Relaxed structures from a DFT study of these cases:
- an O vacancy with added N near the interface of amorphous Al2O3 on amorphous InGaZnO4
- an O vacancy near the interface of amorphous Al2O3 on amorphous InGaZnO4

They can include metastable forms and reference structures, such as a clean host or a free molecule. Learned potentials proposed many of the starting structures, and made any amorphous part.

A periodic cell (Al52Ga20In20NO157Zn20, charge +2, net moment 1 μB), relaxed in HSE06:
270
Lattice="11 0 0 0 11 0 0 0 25.6374" pbc="T T T"
Ga 8.311 3.697 0.312
O 7.594 9.419 0.25
O 0.353 9.889 0.287
In 2.52 3.842 0.529
Zn 7.001 0.225 0.614
Zn 3.617 0.783 0.603
O 5.684 7.117 0.694
In 3.506 7.176 0.73
O 1.426 7.655 0.999
In 9.44 9.052 1.042
Ga 5.741 5.244 1.128
O 8.96 5.275 1.083
In 10.931 6.112 1.086
O 5.95 3.244 1.245
O 3.861 5.252 1.336
Zn 10.937 2.869 1.637
O 0.399 0.972 1.723
O 9.038 2.637 1.671
O 3.012 2.126 1.775
Zn 1.627 9.531 1.815
O 0.918 4.451 2.135
O 6.071 0.336 2.303
O 9.659 7.462 2.486
O 8.921 10.475 2.526
Ga 6.006 2.106 2.638
O 3.834 8.248 2.574
N 3.443 9.547 2.646
O 6.374 5.626 2.96
Zn 8.515 5.713 2.965
Ga 10.472 0.244 3.104
O 0.459 9.647 3.439
Ga 2.88 1.989 3.59
Zn 8.927 2.757 3.605
O 1.12 6.743 3.568
O 4.665 2.611 3.861
Ga 1.401 4.92 3.893
Ga 10.742 7.906 3.904
O 7.242 2.007 4.035
In 7.421 10.772 4.023
Zn 5.053 4.619 4.084
Zn 2.942 7.18 4.1
O 6.069 9.18 4.222
O 9.394 4.482 4.273
O 1.698 3.102 4.381
O 3.278 5.287 4.44
O 10.223 1.39 4.514
In 6.234 7.218 4.462
O 2.731 0.517 4.718
In 4.381 10.226 4.756
O 8.102 6.83 5.115
Zn 1.445 9.904 5.104
O 2.965 8.673 5.26
Ga 5.7 2.327 5.508
Zn 0.084 3.055 5.618
O 6.246 4.108 5.589
O 6.003 0.497 5.654
O 10.719 8.166 5.691
O 8.612 10.147 5.668
O 0.901 5.02 5.794
In 8.418 4.89 6.048
O 5.09 6.722 6.12
In 2.764 4.125 6.326
O 4.064 2.381 6.496
In 9.801 0.584 6.586
In 8.794 8.233 6.702
Zn 2.536 1.043 6.849
Zn 0.342 6.577 6.755
O 0.803 10.715 6.753
O 9.57 2.715 6.893
O 1.386 2.67 7.144
In 3.818 7.997 7.089
O 4.257 10.124 7.111
Zn 5.698 5.305 7.422
O 9.517 6.247 7.409
In 6.496 10.748 7.605
O 1.741 7.652 7.69
O 7.081 8.733 7.813
O 7.467 4.486 7.857
O 3.963 4.514 7.959
Ga 0.822 9.296 7.959
O 8.448 0.465 8.224
O 6.054 1.88 8.427
Ga 4.362 2.694 8.438
In 8.068 2.585 8.527
O 10.123 8.898 8.511
O 3.286 1.104 8.836
In 0.263 3.096 8.836
Ga 3.899 10.225 8.999
Zn 8.613 5.542 9.055
O 4.181 8.319 9.116
O 10.963 1.077 9.298
O 5.854 6.12 9.273
O 1.988 9.77 9.335
O 9.479 3.815 9.64
Zn 2.207 7.673 9.732
In 6.293 8.139 9.666
O 5.672 10.433 9.672
Zn 1.681 0.576 9.979
O 1.679 3.933 10.042
Ga 9.953 7.932 10.115
O 8.298 7.07 10.231
O 4.499 3.382 10.29
In 9.432 0.211 10.354
Zn 6.04 1.271 10.447
Ga 4.669 5.272 10.361
O 0.453 6.966 10.464
O 7.956 1.697 10.567
O 3.177 6.387 10.798
Ga 2.876 3.036 11.194
O 9.706 9.382 11.269
O 2.175 1.406 11.605
In 1.196 5.342 11.649
In 9.151 2.985 11.725
O 5.88 8.479 11.943
O 3.359 9.319 11.854
O 5.417 5.912 12.023
Zn 7.5 6.335 11.991
Ga 4.209 7.496 11.996
O 5.254 1.199 12.194
O 10.13 1.016 12.309
O 10.956 3.678 12.291
O 8.118 4.609 12.441
Zn 4.941 10.327 12.389
O 2.841 4.216 12.558
Ga 0.889 1.235 12.91
Ga 9.777 8.953 13.077
O 8.273 7.805 13.225
Ga 2.25 9.09 13.32
O 0.502 8.272 13.429
Zn 4.369 4.87 13.455
O 3.236 7.338 13.523
Ga 5.975 1.991 13.652
O 7.85 2.163 13.713
O 0.56 5.605 13.659
Ga 6.658 8.467 13.78
O 1.482 10.749 13.84
O 5.899 3.79 13.99
Al 0.032 3.984 14.093
Al 7.733 4.082 14.077
O 6.209 10.21 14.072
O 0.749 2.351 14.334
O 9.5 10.029 14.541
Al 0.61 6.979 14.662
In 9.295 1.125 14.851
O 9.394 3.796 14.868
O 7.439 5.6 15.049
O 3.043 9.232 15.102
O 5.714 7.625 15.228
O 4.114 5.693 15.344
Al 3.605 7.509 15.328
O 5.328 1.468 15.352
O 10.16 7.267 15.603
Al 1.877 10.456 15.594
O 1.945 6.762 15.748
Al 6.163 10.944 15.681
O 3.04 3.379 15.775
Al 5.808 5.726 15.845
O 0.654 4.235 15.997
Al 9.795 9.016 16.004
Al 1.365 2.497 16.06
Al 2.433 5.033 16.06
Al 8.599 6.523 16.075
O 7.807 0.331 16.232
O 2.212 0.988 16.292
O 8.158 8.302 16.338
Al 4.581 2.771 16.387
O 0.418 9.697 16.365
O 10.489 1.877 16.522
Al 9.787 3.586 16.688
O 5.726 4.123 16.771
O 5.505 9.769 16.803
Al 6.491 8.247 16.937
O 8.919 5.161 17.199
O 8.055 2.825 17.254
O 3.933 7.671 17.28
O 6.666 6.416 17.36
Al 7.262 4.34 17.623
O 2.699 10.181 17.72
Al 7.881 1.169 17.791
O 2.486 5.2 17.83
Al 4.151 9.32 17.834
O 4.277 1.944 17.906
O 1.52 2.586 18.043
Al 2.616 1.058 18.132
Al 0.956 9.601 18.077
Al 2.697 6.869 18.307
O 10.318 3.537 18.501
Al 10.867 1.801 18.638
O 1.355 7.96 18.552
O 10.184 9.113 18.593
O 6.464 0.556 18.651
Al 1.155 4.301 18.667
O 6.712 8.503 18.722
O 0.84 0.22 18.842
O 9.297 0.838 18.779
O 0.129 5.754 18.941
Al 7.2 6.795 19.149
Al 9.453 5.065 19.215
O 7.447 4.762 19.333
O 8.937 6.844 19.316
Al 10.685 7.457 19.277
Al 5.093 1.536 19.463
O 4.537 9.37 19.619
Al 9.468 10.322 19.664
Al 6.362 9.996 19.777
O 3.33 0.912 19.883
O 3.456 6.731 19.91
O 1.917 4.235 20.346
O 5.943 6.403 20.357
O 0.452 1.938 20.453
O 5.96 2.828 20.463
O 7.972 10.165 20.499
Al 0.952 0.222 20.725
Al 4.832 7.785 20.679
Al 6.146 4.643 20.794
O 5.556 0.377 20.884
O 9.749 4.724 20.948
O 2.052 9.789 20.867
Al 3.748 10.493 20.93
O 0.076 7.506 21.01
Al 2.953 5.494 21.059
O 10.413 10.417 21.105
Al 1.319 3.007 21.476
O 6.162 8.796 21.479
O 4.369 4.606 21.704
Al 1.641 8.186 21.746
Al 6.59 1.688 21.81
Al 0.039 5.801 21.792
O 3.606 8.238 21.954
O 1.806 6.304 22.13
Al 7.572 9.623 22.123
O 8.258 2.369 22.257
O 7.168 4.875 22.317
Al 8.862 4.224 22.398
O 2.691 2.448 22.532
O 0.984 0.481 22.564
O 0.45 3.992 22.621
O 3.873 10.917 22.768
Al 4.134 3.364 22.95
Al 10.587 10.248 22.87
O 7.004 0.125 23.002
O 9.031 9.077 22.991
O 5.611 2.407 23.145
O 9.774 5.937 23.092
Al 2.471 0.833 23.307
O 0.743 8.873 23.257
Al 4.192 7.999 23.559
Al 6.54 5.756 23.724
O 4.994 6.488 23.724
Al 9.247 7.46 23.748
Al 5.373 10.852 23.721
Al 8.724 1.723 23.85
O 10.004 0.518 24.226
O 9.348 3.525 24.221
O 7.565 7.135 24.222
Al 0.131 3.918 24.307
O 5.394 9.152 24.276
O 4.047 3.405 24.746
O 2.849 8.168 24.683
O 2.195 0.499 24.996
Al 5.772 2.687 25.019
Al 1.028 8.418 24.963
O 6.66 4.558 25.08
O 5.238 0.82 25.23
O 7.532 1.959 25.168
O 1.036 5.126 25.196
O 10.258 7.673 25.205
Al 6.543 8.183 25.238
O 0.644 2.569 25.344
Al 0.466 0.721 25.521

A periodic cell (Al52Ga20In20NO157Zn20, charge +1), relaxed in HSE06:
270
Lattice="11 0 0 0 11 0 0 0 25.6374" pbc="T T T"
Ga 8.284 3.725 0.286
In 2.534 3.988 0.324
O 7.599 9.431 0.254
O 0.297 9.914 0.276
Zn 6.952 0.22 0.617
O 5.726 7.124 0.63
Zn 3.478 0.717 0.735
O 8.941 5.323 1.036
In 3.579 7.279 0.986
Ga 5.736 5.235 1.078
In 10.909 6.155 1.13
O 1.455 7.708 1.113
In 9.427 9.093 1.102
O 5.895 3.181 1.19
O 3.871 5.276 1.262
O 3.012 2.424 1.552
O 9.035 2.697 1.626
Zn 10.95 2.941 1.597
O 0.326 1.031 1.697
Zn 1.488 9.547 1.865
O 0.829 4.541 2.207
O 5.959 0.24 2.318
N 3.011 10.604 2.353
O 9.688 7.484 2.523
Ga 5.924 2.052 2.588
O 8.878 10.545 2.562
O 6.399 5.512 2.882
Zn 8.483 5.707 2.922
O 4.334 7.69 2.932
Ga 10.452 0.308 3.12
Ga 2.835 2.188 3.31
In 4.57 9.754 3.373
O 0.38 9.681 3.513
O 2.572 0.373 3.568
Zn 8.896 2.801 3.554
O 1.161 6.785 3.735
O 4.619 2.558 3.845
O 7.201 2.02 3.901
Zn 5.011 4.593 4.008
Ga 1.35 4.928 3.962
Ga 10.748 7.938 3.975
In 7.542 10.889 4.249
O 9.32 4.512 4.274
Zn 2.986 7.16 4.265
In 6.113 7.217 4.292
O 6.257 9.262 4.332
O 1.683 3.042 4.375
O 10.149 1.445 4.528
O 3.239 5.19 4.518
O 3.187 8.949 5.043
Zn 1.66 10.092 4.958
O 7.968 6.87 5.084
Ga 5.7 2.327 5.531
Zn 0.096 2.932 5.644
O 6.161 4.134 5.551
O 8.832 10.114 5.707
O 10.68 8.088 5.76
O 6.5 0.757 5.947
O 0.847 4.901 5.851
In 8.301 4.975 5.991
O 5.051 6.809 6.071
In 2.769 3.998 6.315
O 4.079 2.259 6.53
Zn 0.326 6.519 6.737
In 8.742 8.221 6.688
O 0.963 10.708 6.68
In 9.873 0.512 6.769
In 3.961 8.315 6.932
O 9.7 2.603 7.063
Zn 2.693 0.904 7.161
O 1.452 2.534 7.167
O 4.185 10.379 7.337
Zn 5.627 5.364 7.375
O 9.457 6.246 7.395
O 1.853 7.666 7.541
O 7.432 4.444 7.8
O 7.039 8.781 7.821
In 6.433 10.81 7.761
O 3.967 4.462 7.941
Ga 0.886 9.244 7.856
O 8.449 0.423 8.371
In 8.062 2.573 8.547
Ga 4.373 2.708 8.514
O 10.184 8.907 8.465
O 6.048 1.901 8.606
In 0.24 3.054 8.797
Zn 8.56 5.53 9.024
O 3.314 1.171 9.102
O 4.225 8.308 9.05
Ga 3.891 10.197 9.216
O 10.949 1.044 9.35
O 5.9 6.087 9.272
O 1.978 9.742 9.326
O 9.455 3.826 9.648
Zn 2.272 7.564 9.554
In 6.307 8.118 9.66
O 5.674 10.414 9.854
O 1.646 3.913 10.021
Zn 1.633 0.509 10.061
Ga 9.998 7.944 10.063
O 8.327 7.087 10.212
O 4.497 3.42 10.349
In 9.388 0.212 10.405
Ga 4.7 5.28 10.383
O 0.486 6.939 10.371
Zn 6.022 1.345 10.545
O 7.954 1.719 10.651
O 3.205 6.402 10.773
Ga 2.845 3.02 11.177
O 9.749 9.373 11.263
O 2.133 1.407 11.649
In 1.192 5.345 11.613
In 9.152 3.032 11.721
O 3.386 9.352 11.837
O 5.423 5.924 12.037
Zn 7.518 6.357 11.979
Ga 4.212 7.509 11.987
O 5.895 8.462 11.971
O 5.214 1.226 12.264
O 10.951 3.694 12.292
Zn 5.011 10.327 12.36
O 10.093 1.022 12.452
O 2.825 4.23 12.53
O 8.097 4.628 12.454
Ga 0.884 1.243 12.966
Ga 9.794 8.937 13.069
O 8.287 7.798 13.227
Ga 2.277 9.116 13.315
Zn 4.347 4.873 13.444
O 0.528 8.279 13.415
O 3.245 7.363 13.517
O 0.586 5.617 13.644
Ga 5.95 2.021 13.703
O 7.816 2.195 13.765
Ga 6.669 8.455 13.792
O 1.485 10.749 13.875
O 5.878 3.822 14.026
Al 0.048 4.006 14.09
Al 7.73 4.091 14.089
O 6.237 10.205 14.082
O 0.827 2.415 14.336
O 9.502 9.998 14.539
Al 0.634 6.989 14.647
In 9.289 1.098 14.798
O 9.41 3.834 14.86
O 7.441 5.601 15.067
O 3.064 9.238 15.107
O 5.722 7.622 15.239
O 4.112 5.7 15.346
Al 3.615 7.515 15.33
O 5.327 1.463 15.392
O 10.176 7.259 15.585
Al 1.893 10.446 15.624
O 1.954 6.772 15.749
Al 6.171 10.936 15.689
O 3.047 3.389 15.804
Al 5.805 5.718 15.85
O 0.66 4.252 16.027
Al 9.805 9.002 15.998
Al 1.372 2.507 16.069
Al 2.437 5.043 16.074
Al 8.623 6.511 16.068
O 7.819 0.319 16.228
O 2.21 0.99 16.306
O 8.174 8.28 16.348
Al 4.579 2.772 16.414
O 0.423 9.682 16.378
O 10.485 1.877 16.479
Al 9.788 3.58 16.676
O 5.721 4.123 16.792
O 5.512 9.759 16.81
Al 6.504 8.237 16.944
O 8.053 2.822 17.247
O 8.922 5.16 17.207
O 3.938 7.667 17.291
O 6.655 6.41 17.377
Al 7.266 4.34 17.626
O 2.702 10.166 17.713
Al 7.888 1.162 17.783
O 2.492 5.208 17.846
Al 4.162 9.313 17.849
O 4.269 1.938 17.925
Al 2.61 1.049 18.142
O 1.514 2.583 18.05
Al 0.956 9.587 18.091
Al 2.71 6.874 18.328
O 10.31 3.526 18.5
O 1.356 7.948 18.564
O 10.189 9.104 18.616
O 6.473 0.545 18.652
Al 10.87 1.798 18.653
Al 1.147 4.303 18.658
O 6.737 8.508 18.723
O 0.85 0.215 18.841
O 9.306 0.828 18.773
O 0.118 5.747 18.94
Al 9.448 5.057 19.224
Al 7.2 6.798 19.156
O 7.453 4.747 19.337
O 8.936 6.837 19.338
Al 10.687 7.448 19.299
Al 5.096 1.512 19.465
O 4.541 9.347 19.634
Al 9.469 10.319 19.677
Al 6.37 9.975 19.796
O 3.328 0.886 19.888
O 3.453 6.742 19.938
O 1.899 4.235 20.343
O 5.944 6.396 20.353
O 0.445 1.926 20.455
O 5.966 2.802 20.456
O 7.978 10.182 20.522
Al 0.961 0.206 20.727
Al 4.837 7.771 20.73
Al 6.145 4.628 20.777
O 5.555 0.351 20.882
O 2.051 9.762 20.86
Al 3.743 10.47 20.946
O 9.743 4.717 20.961
O 0.091 7.483 21.03
Al 2.952 5.48 21.056
O 10.425 10.396 21.109
Al 1.315 2.998 21.475
O 6.189 8.782 21.467
O 4.382 4.579 21.639
Al 6.592 1.644 21.793
Al 0.053 5.778 21.815
Al 1.657 8.171 21.77
O 3.61 8.25 22.006
O 1.828 6.288 22.148
Al 7.587 9.606 22.143
O 8.251 2.327 22.225
O 7.166 4.846 22.305
Al 8.834 4.163 22.375
O 0.996 0.47 22.546
O 2.7 2.439 22.494
O 0.461 3.991 22.62
O 3.861 10.916 22.769
Al 4.164 3.336 22.875
Al 10.607 10.241 22.882
O 7.003 0.102 23.016
O 9.06 9.065 23
O 5.604 2.336 23.122
O 9.827 5.924 23.137
Al 2.466 0.845 23.313
O 0.781 8.863 23.29
O 5.029 6.483 23.632
Al 4.182 7.972 23.624
Al 6.564 5.754 23.712
Al 5.35 10.867 23.742
Al 8.681 1.687 23.839
Al 9.298 7.455 23.777
O 9.991 0.521 24.194
O 9.283 3.524 24.172
O 7.598 7.138 24.189
Al 0.047 3.979 24.291
O 5.404 9.154 24.268
O 4.084 3.488 24.634
O 2.891 8.142 24.81
O 2.139 0.55 24.981
Al 5.714 2.635 25.016
Al 1.058 8.434 25.018
O 6.674 4.566 25.078
O 7.497 1.921 25.158
O 0.97 5.186 25.185
O 10.287 7.684 25.25
Al 6.581 8.191 25.197
O 5.151 0.815 25.254
O 0.565 2.622 25.302
Al 0.425 0.767 25.508

A periodic cell (Al52Ga20In20NO157Zn20, net moment 1 μB), relaxed in HSE06:
270
Lattice="11 0 0 0 11 0 0 0 25.6374" pbc="T T T"
O 7.571 9.451 0.223
O 0.262 9.897 0.226
Ga 8.293 3.732 0.3
In 2.547 3.923 0.464
Zn 3.533 0.636 0.643
O 5.679 7.16 0.631
Zn 6.939 0.235 0.655
In 9.402 9.071 1.046
Ga 5.703 5.271 1.063
O 8.94 5.321 1.065
In 10.915 6.117 1.136
In 3.546 7.373 1.071
O 1.387 7.67 1.104
O 5.873 3.22 1.169
O 3.844 5.318 1.287
O 9.062 2.682 1.628
Zn 10.976 2.884 1.627
O 0.362 0.964 1.71
O 3.027 2.251 1.655
Zn 1.448 9.576 1.826
N 3.262 10.09 1.752
O 0.881 4.487 2.184
O 5.957 0.317 2.36
O 9.655 7.517 2.508
O 8.819 10.546 2.481
Ga 5.882 2.13 2.587
O 6.37 5.556 2.856
Zn 8.432 5.789 2.935
O 4.26 7.681 3.042
Ga 10.377 0.28 3.081
Ga 2.858 2.024 3.454
Zn 8.891 2.861 3.543
O 0.396 9.705 3.494
In 4.264 9.872 3.561
O 1.063 6.716 3.718
O 7.186 2.114 3.888
O 4.622 2.662 3.867
Zn 4.982 4.665 3.981
Ga 1.331 4.871 3.971
Ga 10.729 7.959 3.953
In 7.377 10.908 4.117
O 2.915 0.398 4.265
O 9.318 4.569 4.265
Zn 2.877 7.108 4.283
In 5.999 7.306 4.272
O 1.629 3.014 4.351
O 6.033 9.357 4.42
O 10.128 1.442 4.483
O 3.202 5.173 4.565
O 7.882 6.899 4.997
Zn 1.587 10.166 5.035
O 2.969 8.824 5.138
Ga 5.728 2.414 5.501
O 6.161 4.23 5.539
O 8.734 10.072 5.496
Zn 0.153 2.939 5.686
O 10.607 8.106 5.743
O 6.533 0.845 5.923
O 0.858 4.912 5.902
In 8.246 5.011 5.955
O 5.034 6.836 6.11
In 2.792 4.053 6.388
In 9.768 0.53 6.486
O 4.159 2.352 6.584
In 8.633 8.229 6.558
Zn 0.269 6.545 6.729
O 0.8 10.726 6.727
In 3.863 8.289 6.949
O 9.745 2.591 7.037
Zn 2.784 0.942 7.06
O 1.514 2.527 7.186
O 4.152 10.387 7.293
Zn 5.633 5.391 7.372
O 9.378 6.315 7.369
O 1.723 7.702 7.62
In 6.373 10.818 7.67
O 7.439 4.424 7.783
O 7.053 8.812 7.807
Ga 0.815 9.318 7.935
O 3.988 4.508 8.021
O 8.439 0.42 8.148
In 8.099 2.555 8.515
Ga 4.42 2.721 8.559
O 6.09 1.891 8.653
O 10.133 9.068 8.674
In 0.253 3.017 8.809
Zn 8.554 5.512 9.014
O 4.199 8.332 9.035
O 3.344 1.169 9.103
Ga 3.888 10.23 9.187
O 5.919 6.116 9.263
O 1.979 9.774 9.357
O 10.969 1.1 9.561
O 9.448 3.794 9.633
Zn 2.248 7.607 9.591
In 6.298 8.14 9.646
O 5.705 10.384 9.782
O 1.666 3.902 10.017
In 9.375 10.92 9.985
Zn 1.68 0.527 10.135
O 8.325 7.056 10.231
Ga 9.982 7.908 10.165
O 4.518 3.439 10.374
Ga 4.696 5.299 10.351
O 0.484 6.93 10.409
Zn 6.145 1.238 10.553
O 8.098 1.498 10.589
O 3.218 6.431 10.765
Ga 2.869 3.032 11.19
O 9.738 9.375 11.325
In 1.193 5.33 11.611
O 2.185 1.425 11.719
In 9.199 2.843 11.735
O 3.385 9.361 11.862
O 5.444 5.934 12.018
Zn 7.54 6.267 11.975
Ga 4.227 7.519 11.985
O 5.896 8.486 11.956
O 5.264 1.214 12.239
O 10.945 3.699 12.261
O 8.119 4.514 12.402
Zn 4.995 10.33 12.417
O 2.842 4.268 12.517
O 10.137 1.097 12.805
Ga 0.96 1.275 13.072
Ga 9.793 8.934 13.122
O 8.299 7.75 13.223
Ga 2.29 9.112 13.346
Zn 4.359 4.904 13.434
O 0.547 8.279 13.44
O 3.275 7.354 13.523
Ga 5.941 2.037 13.696
O 0.601 5.613 13.659
O 7.791 2.183 13.791
Ga 6.688 8.434 13.767
O 1.546 10.755 13.927
O 5.877 3.84 14.024
Al 0.059 3.998 14.043
Al 7.76 4.055 14.065
O 6.247 10.182 14.079
O 1.022 2.55 14.347
O 9.491 9.934 14.611
Al 0.656 6.981 14.666
In 9.31 1.064 14.796
O 9.453 3.821 14.849
O 7.477 5.574 15.046
O 3.116 9.229 15.121
O 5.75 7.604 15.227
Al 3.654 7.506 15.335
O 5.321 1.449 15.378
O 4.137 5.698 15.357
O 10.209 7.235 15.621
Al 1.956 10.439 15.667
Al 6.188 10.929 15.677
Al 5.838 5.683 15.829
O 1.986 6.774 15.758
O 3.083 3.408 15.855
Al 1.415 2.531 16.097
O 0.68 4.27 16.147
Al 2.466 5.053 16.105
Al 8.645 6.49 16.062
Al 9.838 8.971 16.071
O 7.826 0.317 16.225
O 2.248 1.003 16.322
Al 4.606 2.76 16.42
O 8.196 8.243 16.374
O 0.475 9.663 16.381
O 10.537 1.876 16.462
Al 9.84 3.58 16.668
O 5.758 4.097 16.781
O 5.539 9.75 16.801
Al 6.516 8.214 16.933
O 8.086 2.808 17.247
O 8.935 5.143 17.204
O 3.97 7.666 17.303
O 6.66 6.387 17.366
Al 7.293 4.319 17.623
O 2.735 10.165 17.702
Al 7.905 1.153 17.777
O 4.303 1.931 17.933
O 2.537 5.22 17.875
Al 4.197 9.313 17.851
O 1.543 2.578 18.075
Al 0.99 9.583 18.09
Al 2.639 1.056 18.15
Al 2.74 6.884 18.342
O 10.322 3.513 18.505
Al 10.891 1.792 18.645
Al 1.147 4.314 18.615
O 1.379 7.95 18.574
O 10.192 9.092 18.561
O 6.493 0.536 18.651
O 6.734 8.493 18.716
O 0.871 0.205 18.835
O 9.33 0.811 18.753
O 0.114 5.754 18.885
Al 7.204 6.782 19.146
Al 9.459 5.052 19.209
O 7.463 4.745 19.332
O 8.941 6.835 19.334
Al 10.694 7.439 19.276
Al 5.122 1.509 19.471
O 4.554 9.35 19.637
Al 9.483 10.301 19.652
Al 6.383 9.967 19.791
O 3.345 0.887 19.888
O 3.462 6.753 19.958
O 1.867 4.26 20.337
O 0.447 1.914 20.449
O 5.95 6.392 20.352
O 5.984 2.806 20.451
O 7.996 10.168 20.505
Al 0.97 0.197 20.715
Al 4.849 7.769 20.747
Al 6.152 4.627 20.782
O 2.067 9.759 20.849
O 5.575 0.356 20.88
O 9.77 4.712 20.941
Al 3.757 10.472 20.944
O 0.11 7.474 21.003
Al 2.948 5.479 21.055
O 10.443 10.364 21.083
Al 1.297 3.01 21.459
O 6.201 8.787 21.461
O 4.374 4.576 21.637
Al 6.6 1.667 21.807
Al 0.06 5.781 21.804
Al 1.666 8.171 21.764
O 3.614 8.256 22.016
Al 7.594 9.621 22.133
O 8.262 2.349 22.236
O 1.829 6.286 22.156
O 7.183 4.86 22.297
Al 8.867 4.204 22.383
O 0.996 0.461 22.523
O 2.688 2.458 22.48
O 0.444 3.983 22.628
O 3.868 10.941 22.754
Al 4.142 3.36 22.904
Al 10.612 10.235 22.868
O 6.998 0.112 23.002
O 9.059 9.072 22.987
O 5.61 2.395 23.116
O 9.787 5.938 23.083
Al 2.462 0.86 23.284
O 0.777 8.851 23.275
O 5.027 6.467 23.604
Al 4.153 7.94 23.642
Al 6.568 5.76 23.701
Al 5.355 10.852 23.728
Al 8.704 1.722 23.848
Al 9.275 7.457 23.756
O 9.995 0.53 24.17
O 9.31 3.543 24.187
O 7.578 7.155 24.19
O 5.373 9.146 24.247
Al 0.09 3.933 24.314
O 4.053 3.463 24.672
O 2.86 8.091 24.812
O 2.127 0.569 24.937
Al 5.725 2.655 25.006
Al 1.04 8.394 25.008
O 6.676 4.592 25.074
O 5.205 0.831 25.216
O 7.515 1.958 25.163
O 0.992 5.135 25.207
O 10.265 7.655 25.22
Al 6.547 8.207 25.193
O 0.563 2.581 25.335
Al 0.431 0.74 25.493
